Relaxed crystal structures

CaZrSe2 (P63/mmc), relaxed in r2SCAN:
{"group": "P6_3/mmc", "cell": {"a": 3.812, "c": 14.417}, "sites": [["Ca", "2a", 0, 0, 0], ["Zr", "2b", 0, 0, 0.25], ["Se", "4f", "1/3", "2/3", 0.1314]]}

NaNbSe2 (R3m), relaxed in r2SCAN:
{"group": "R3m", "cell": {"a": 3.567, "c": 22.221}, "sites": [["Nb", "3a", 0, 0, 0], ["Na", "3a", 0, 0, 0.1668], ["Se", "3a", 0, 0, 0.7404], ["Se", "3a", 0, 0, 0.5928]]}

NaScSe2 (P3m1), relaxed in r2SCAN:
{"group": "P3m1", "cell": {"a": 3.872, "c": 14.185}, "sites": [["Sc", "1b", "1/3", "2/3", 0], ["Se", "1a", 0, 0, 0.1158], ["Na", "1b", "1/3", "2/3", 0.2577], ["Se", "1c", "2/3", "1/3", 0.394], ["Sc", "1a", 0, 0, 0.502], ["Se", "1b", "1/3", "2/3", 0.6097], ["Na", "1c", "2/3", "1/3", 0.7467], ["Se", "1a", 0, 0, 0.8852]]}
